Relaxed surfaces of Er2BIr6 (Fm-3m)

Miller indices refer to the conventional cell with roughly a = 8.1 Å. A slab's termination, or an adsorbate's site, needn't be the most stable one. Unless it was free, the lattice is the bulk crystal's, which may come from another functional.

A (111) slab (3 B, 6 Er and 18 Ir atoms), relaxed in PBEsol:
27
Lattice="5.7371 0 0 -2.8686 4.9685 0 0 0 27.0746" pbc="T T F"
Er 2.869 1.656 7.516
Ir 0 1.783 7.779
Ir -1.324 4.077 7.779
Ir 1.324 4.077 7.779
B 0 0 8.851
Ir 1.507 0.87 10.051
Ir 4.23 0.87 10.051
Ir 2.869 3.228 10.051
Er 0 3.312 10.098
Ir 2.869 0.067 12.326
Ir 1.492 2.451 12.326
Ir 4.245 2.451 12.326
Er 0 0 12.353
B 0 3.312 13.537
Ir 0 1.589 14.748
Er 2.869 1.656 14.722
Ir -1.492 4.174 14.748
Ir 1.492 4.174 14.748
Ir 1.361 0.786 17.024
Ir 4.376 0.786 17.024
Er 0 3.312 16.977
Ir 2.869 3.397 17.024
B 2.869 1.656 18.224
Ir -1.324 2.548 19.296
Ir 1.324 2.548 19.296
Ir 0 4.842 19.296
Er 0 0 19.559

A (111) slab (6 B, 12 Er and 36 Ir atoms), relaxed in PBEsol:
54
Lattice="5.7371 0 0 0 9.937 0 0 0 29.3331" pbc="T T F"
B 0 9.726 8.311
Er 0 3.374 8.66
Er 2.869 8.297 8.713
Ir 1.565 0.954 8.883
Ir 4.172 0.954 8.883
Ir 2.869 3.375 8.939
Ir 0 7.805 8.9
Ir 1.561 5.729 8.95
Ir 4.176 5.729 8.95
Ir 2.869 0.058 11.087
Ir 1.466 2.476 11.1
Ir 4.271 2.476 11.1
Ir 0 5.006 11.092
Ir 1.408 7.415 11.116
Ir 4.329 7.415 11.116
Er 0 9.912 11.104
Er 2.869 4.959 11.277
B 0 3.316 12.33
B 2.869 8.299 12.34
Ir 0 1.592 13.523
Er 2.869 1.659 13.493
Ir 1.476 4.164 13.548
Ir 4.261 4.164 13.548
Er 0 6.625 13.498
Ir 2.869 6.588 13.547
Ir 1.38 9.147 13.529
Ir 4.357 9.147 13.529
Ir 1.38 0.79 15.804
Ir 4.357 0.79 15.804
Er 0 3.312 15.835
Ir 2.869 3.349 15.787
Ir 1.476 5.773 15.785
Ir 4.261 5.773 15.785
Ir 0 8.345 15.81
Er 2.869 8.278 15.841
B 2.869 1.638 16.993
B 0 6.621 17.003
Er 2.869 4.978 18.056
Er 0 0.025 18.229
Ir 1.408 2.522 18.217
Ir 4.329 2.522 18.217
Ir 0 4.931 18.241
Ir 1.466 7.461 18.233
Ir 4.271 7.461 18.233
Ir 2.869 9.879 18.246
Ir 0 2.132 20.433
Ir 1.561 4.208 20.383
Ir 4.176 4.208 20.383
Ir 2.869 6.562 20.394
Ir 1.565 8.983 20.45
Ir 4.172 8.983 20.45
Er 2.869 1.64 20.62
Er 0 6.563 20.673
B 0 0.211 21.022

A (110) slab (4 B, 8 Er and 24 Ir atoms), relaxed in PBEsol:
36
Lattice="5.7371 0 0 0 8.1136 0 0 0 26.6517" pbc="T T F"
Ir 1.541 0 7.871
Ir 4.196 0 7.871
Er 0 2.076 8.995
B 2.869 4.057 8.978
Er 0 6.038 8.995
Ir 2.869 1.991 9.055
Ir 2.869 6.123 9.055
Ir 1.459 0 10.451
Ir 4.278 0 10.451
Ir 1.403 4.057 10.466
Ir 4.334 4.057 10.466
Er 2.869 2.042 11.904
Ir 0 2.097 11.861
Ir 0 6.017 11.861
Er 2.869 6.072 11.904
B 0 0 11.955
Ir 1.368 4.057 13.261
Ir 4.369 4.057 13.261
Ir 1.501 0 13.39
Ir 4.236 0 13.39
Er 0 2.015 14.748
B 2.869 4.057 14.697
Er 0 6.098 14.748
Ir 2.869 1.96 14.791
Ir 2.869 6.154 14.791
Ir 1.466 0 16.186
Ir 4.271 0 16.186
Ir 1.409 4.057 16.2
Ir 4.328 4.057 16.2
Ir 0 2.066 17.596
Ir 0 6.048 17.596
B 0 0 17.673
Er 2.869 1.981 17.657
Er 2.869 6.133 17.657
Ir 1.327 4.057 18.781
Ir 4.41 4.057 18.781

A (331) slab (6 B, 12 Er and 36 Ir atoms), relaxed in PBEsol:
54
Lattice="5.7371 0 0 2.8686 12.5038 0 0 0 25.5508" pbc="T T F"
Er 2.869 2.012 7.652
Ir 5.737 2.025 7.884
Ir 4.202 8.318 7.884
Ir 7.273 8.318 7.884
B 2.869 12.462 8.12
Er 5.737 10.569 8.535
Ir 1.363 4.17 8.624
Ir 4.375 4.171 8.624
Ir 2.869 10.477 8.633
Ir 1.482 0.325 9.541
Ir 4.256 0.325 9.54
Er 5.737 6.535 9.452
Ir 2.869 6.639 9.47
B 2.869 4.625 9.993
Ir 2.869 2.543 10.444
Ir 4.263 8.874 10.425
Ir 7.211 8.874 10.425
Er 5.737 2.62 10.528
Ir 5.737 11.256 11.325
Ir 1.379 4.957 11.446
Ir 4.359 4.957 11.446
Er 2.869 11.202 11.388
B 5.737 9.237 11.869
Ir 1.502 0.968 12.271
Ir 4.236 0.968 12.272
Er 2.869 7.235 12.315
Ir 5.737 7.176 12.275
Er 2.868 3.295 13.236
Ir 5.737 3.353 13.276
Ir 4.236 9.561 13.279
Ir 7.239 9.561 13.279
B 5.737 1.292 13.682
Ir 1.378 5.572 14.105
Ir 4.358 5.572 14.105
Ir 2.869 11.777 14.226
Er 5.737 11.831 14.163
Er 5.737 7.91 15.023
Ir 1.474 1.655 15.126
Ir 4.263 1.655 15.126
Ir 2.868 7.986 15.106
B 2.869 5.904 15.558
Ir 4.255 10.205 16.01
Ir 7.219 10.205 16.01
Ir 2.868 3.89 16.081
Er 5.737 3.994 16.099
Ir 2.868 0.052 16.917
Ir 4.374 6.359 16.927
Ir 7.1 6.359 16.927
Er 2.868 12.464 17.016
B 5.737 10.572 17.431
Ir 1.535 2.211 17.667
Ir 4.201 2.211 17.667
Ir 5.737 8.504 17.666
Er 2.868 8.517 17.899

A (311) slab (5 B, 10 Er and 30 Ir atoms), relaxed in PBEsol:
45
Lattice="5.7371 0 0 -2.8686 9.514 0 0 0 26.3322" pbc="T T F"
Er 0.001 3.571 7.668
Ir -1.3 8.228 7.805
Ir 1.3 8.228 7.806
Ir 2.869 3.222 7.946
B 0 0.041 8.181
Er 2.868 6.042 8.73
Ir 1.456 1.319 8.913
Ir 4.282 1.319 8.913
Ir 0 6.18 8.857
Ir 1.46 3.871 10.07
Ir 4.277 3.871 10.069
Ir 2.868 8.616 10.144
Er 0 8.682 10.198
B 0 5.216 10.738
Er 0 1.731 11.324
Ir 2.869 1.783 11.29
Ir -1.51 6.532 11.344
Ir 1.51 6.531 11.344
Ir -1.495 9.035 12.548
Ir 1.495 9.035 12.548
Ir 0 4.304 12.625
Er 2.869 4.326 12.565
B 2.869 0.865 13.166
Ir 2.869 6.939 13.707
Ir 1.373 2.209 13.784
Ir 4.364 2.209 13.784
Er 0 6.918 13.767
Er 0 -0.001 15.008
Ir -1.358 4.712 14.988
Ir 1.358 4.712 14.988
Ir 0 9.46 15.042
B 2.869 6.028 15.594
Er 2.869 2.562 16.134
Ir 0 2.628 16.189
Ir -1.408 7.373 16.263
Ir 1.409 7.373 16.263
Ir 1.455 0.411 17.419
Ir 4.281 0.411 17.419
Ir 2.869 5.064 17.475
Er 0 5.202 17.603
B 0 1.689 18.152
Ir 0 8.022 18.387
Ir 1.569 3.015 18.527
Ir 4.169 3.016 18.527
Er 2.868 7.673 18.665
